Relaxed crystal structures

PdPt2Au (P4/mmm), relaxed in r2SCAN:
{"group": "P4/mmm", "cell": {"a": 2.793, "c": 8.067}, "sites": [["Pd", "1a", 0, 0, 0], ["Pt", "2h", 0.5, 0.5, 0.2402], ["Au", "1b", 0, 0, 0.5]]}

PdPt2Au (P4/nmm), relaxed in r2SCAN:
{"group": "P4/nmm", "origin": 2, "cell": {"a": 2.81, "c": 15.924}, "sites": [["Au", "2c", 0.25, 0.25, 0.0683], ["Pd", "2c", 0.25, 0.25, 0.8037], ["Pt", "2c", 0.25, 0.25, 0.3182], ["Pt", "2c", 0.25, 0.25, 0.5604]]}

PdPt2Au (P2/m), relaxed in r2SCAN:
{"group": "P2/m", "cell": {"a": 4.834, "b": 2.793, "c": 4.931, "beta": 109.65}, "sites": [["Pd", "1a", 0, 0, 0], ["Au", "1e", 0.5, 0.5, 0], ["Pt", "1g", 0.5, 0, 0.5], ["Pt", "1f", 0, 0.5, 0.5]]}

PdPt2Au (Pmmn), relaxed in r2SCAN:
{"group": "Pmmn", "origin": 2, "cell": {"a": 2.812, "b": 3.925, "c": 11.377}, "sites": [["Au", "2a", 0.25, 0.25, 0.0668], ["Pd", "2a", 0.25, 0.25, 0.8058], ["Pt", "2a", 0.25, 0.25, 0.3168], ["Pt", "2a", 0.25, 0.25, 0.5615]]}

PdPt2Au (Pmma), relaxed in r2SCAN:
{"group": "Pmma", "cell": {"a": 3.969, "b": 3.973, "c": 79.761}, "sites": [["Pd", "2e", 0.25, 0, 0.0128], ["Au", "2f", 0.25, 0.5, 0.9872], ["Pd", "2f", 0.25, 0.5, 0.0384], ["Au", "2e", 0.25, 0, 0.9616], ["Au", "2e", 0.25, 0, 0.064], ["Pd", "2f", 0.25, 0.5, 0.936], ["Au", "2f", 0.25, 0.5, 0.0896], ["Pd", "2e", 0.25, 0, 0.9103], ["Pd", "2e", 0.25, 0, 0.1153], ["Au", "2f", 0.25, 0.5, 0.8848], ["Pd", "2f", 0.25, 0.5, 0.1409], ["Au", "2e", 0.25, 0, 0.8592], ["Au", "2e", 0.25, 0, 0.1665], ["Pd", "2f", 0.25, 0.5, 0.8335], ["Au", "2f", 0.25, 0.5, 0.192], ["Pd", "2e", 0.25, 0, 0.8077], ["Au", "2e", 0.25, 0, 0.2184], ["Au", "2f", 0.25, 0.5, 0.7816], ["Pd", "2f", 0.25, 0.5, 0.2441], ["Pd", "2e", 0.25, 0, 0.756], ["Pt", "2e", 0.25, 0, 0.2683], ["Pt", "2f", 0.25, 0.5, 0.7316], ["Pt", "2f", 0.25, 0.5, 0.2926], ["Pt", "2e", 0.25, 0, 0.7073], ["Pt", "2e", 0.25, 0, 0.3169], ["Pt", "2f", 0.25, 0.5, 0.6832], ["Pt", "2f", 0.25, 0.5, 0.3413], ["Pt", "2e", 0.25, 0, 0.6588], ["Pt", "2e", 0.25, 0, 0.3657], ["Pt", "2f", 0.25, 0.5, 0.6343], ["Pt", "2f", 0.25, 0.5, 0.3902], ["Pt", "2e", 0.25, 0, 0.6098], ["Pt", "2e", 0.25, 0, 0.4146], ["Pt", "2f", 0.25, 0.5, 0.5854], ["Pt", "2f", 0.25, 0.5, 0.439], ["Pt", "2e", 0.25, 0, 0.561], ["Pt", "2e", 0.25, 0, 0.4634], ["Pt", "2f", 0.25, 0.5, 0.5366], ["Pt", "2f", 0.25, 0.5, 0.4878], ["Pt", "2e", 0.25, 0, 0.5122]]}

PdPt2Au (C2/m), relaxed in r2SCAN:
{"group": "C2/m", "cell": {"a": 8.891, "b": 3.947, "c": 14.446, "beta": 97.27}, "sites": [["Au", "4i", 0.1585, 0, 0.034], ["Au", "4i", 0.4731, 0, 0.1005], ["Pd", "4i", 0.788, 0, 0.1636], ["Pd", "4i", 0.1021, 0, 0.2254], ["Pt", "4i", 0.4149, 0, 0.2882], ["Pt", "4i", 0.7284, 0, 0.3477], ["Pt", "4i", 0.0395, 0, 0.408], ["Pt", "4i", 0.3473, 0, 0.47]]}

PdPt2Au (R-3m), relaxed in r2SCAN:
{"group": "R-3m", "cell": {"a": 2.808, "c": 55.279}, "sites": [["Au", "6c", 0, 0, 0.6893], ["Pd", "6c", 0, 0, 0.0648], ["Pt", "6c", 0, 0, 0.4387], ["Pt", "6c", 0, 0, 0.813]]}

PdPt2Au (Cmmm), relaxed in r2SCAN:
{"group": "Cmmm", "cell": {"a": 5.624, "b": 63.707, "c": 5.609}, "sites": [["Pd", "4i", 0, 0.0302, 0], ["Pd", "4i", 0, 0.1522, 0], ["Pd", "4i", 0, 0.2827, 0], ["Pd", "4i", 0, 0.409, 0], ["Pd", "4j", 0, 0.1523, 0.5], ["Pd", "4j", 0, 0.2169, 0.5], ["Pd", "4j", 0, 0.3482, 0.5], ["Pd", "4j", 0, 0.4086, 0.5], ["Pt", "4i", 0, 0.091, 0], ["Pt", "4i", 0, 0.3488, 0], ["Pt", "4i", 0, 0.4693, 0], ["Pt", "4j", 0, 0.0303, 0.5], ["Pt", "4j", 0, 0.0914, 0.5], ["Pt", "4j", 0, 0.469, 0.5], ["Pt", "8o", 0.2517, 0, 0.2508], ["Pt", "16r", 0.2489, 0.061, 0.2503], ["Pt", "16r", 0.2488, 0.1214, 0.2499], ["Au", "4i", 0, 0.2171, 0], ["Au", "4j", 0, 0.283, 0.5], ["Au", "8m", 0.25, 0.25, 0.2504], ["Au", "16r", 0.2493, 0.3159, 0.2497]]}
